Relaxed structures: monolayer WSSe (S side down) on Sn(100)

The learned potential PET-MAD placed the sheet on the contact. DFT then relaxed the sheet and the contact's outer planes.

The sheet on a slab of the contact (S4Se4Sn16W4), relaxed in r2SCAN+rVV10:
28
Lattice="6.466 0 0 -3.233 5.5997 0 0 0 29.2035" pbc="T T F"
Sn 3.23 0.004 6.999
Sn -1.215 2.104 6.998
Sn 1.614 2.803 6.999
Sn -2.831 4.904 6.998
Sn -0.002 0.002 9.846
Sn 2.019 2.103 9.845
Sn -1.618 2.802 9.846
Sn 0.403 4.902 9.845
Sn 3.232 0.001 12.745
Sn -1.213 2.101 12.745
Sn 1.616 2.801 12.745
Sn -2.829 4.901 12.745
Sn -1.329 2.427 15.706
Sn 1.833 2.551 15.708
Sn -2.946 5.227 15.706
Sn 0.216 5.351 15.708
S 0.798 1.815 19.033
S 4.03 1.816 19.033
S -0.818 4.614 19.033
S 2.414 4.616 19.033
W -0.818 2.748 20.564
W 2.415 2.749 20.564
W -2.435 5.548 20.564
W 0.798 5.549 20.564
Se 0.799 1.815 22.262
Se 4.032 1.816 22.263
Se -0.817 4.615 22.262
Se 2.415 4.616 22.263

The sheet on a slab of the contact (S4Se4Sn20W4), relaxed in r2SCAN+rVV10:
32
Lattice="6.466 0 0 -3.233 5.5997 0 0 0 32.1508" pbc="T T F"
Sn 6.462 0.005 6.978
Sn 2.018 2.105 6.977
Sn 4.846 2.805 6.978
Sn 0.401 4.905 6.977
Sn 3.23 0.004 9.859
Sn -1.215 2.104 9.858
Sn 1.614 2.803 9.859
Sn -2.831 4.904 9.858
Sn -0.002 0.002 12.749
Sn 2.019 2.103 12.749
Sn -1.618 2.802 12.749
Sn 0.403 4.902 12.749
Sn 3.232 0.001 15.631
Sn -1.213 2.101 15.63
Sn 1.616 2.801 15.631
Sn -2.829 4.901 15.63
Sn 1.959 2.346 18.581
Sn -1.392 2.549 18.593
Sn 0.342 5.146 18.581
Sn -3.009 5.349 18.593
S 1.351 2.36 22.053
S 4.583 2.36 22.054
S -0.266 5.16 22.053
S 2.966 5.16 22.054
W 1.351 0.493 23.586
W 4.583 0.494 23.587
W -0.266 3.293 23.586
W 2.967 3.293 23.587
Se 1.351 2.36 25.286
Se 4.584 2.361 25.286
Se -0.265 5.16 25.286
Se 2.968 5.16 25.286
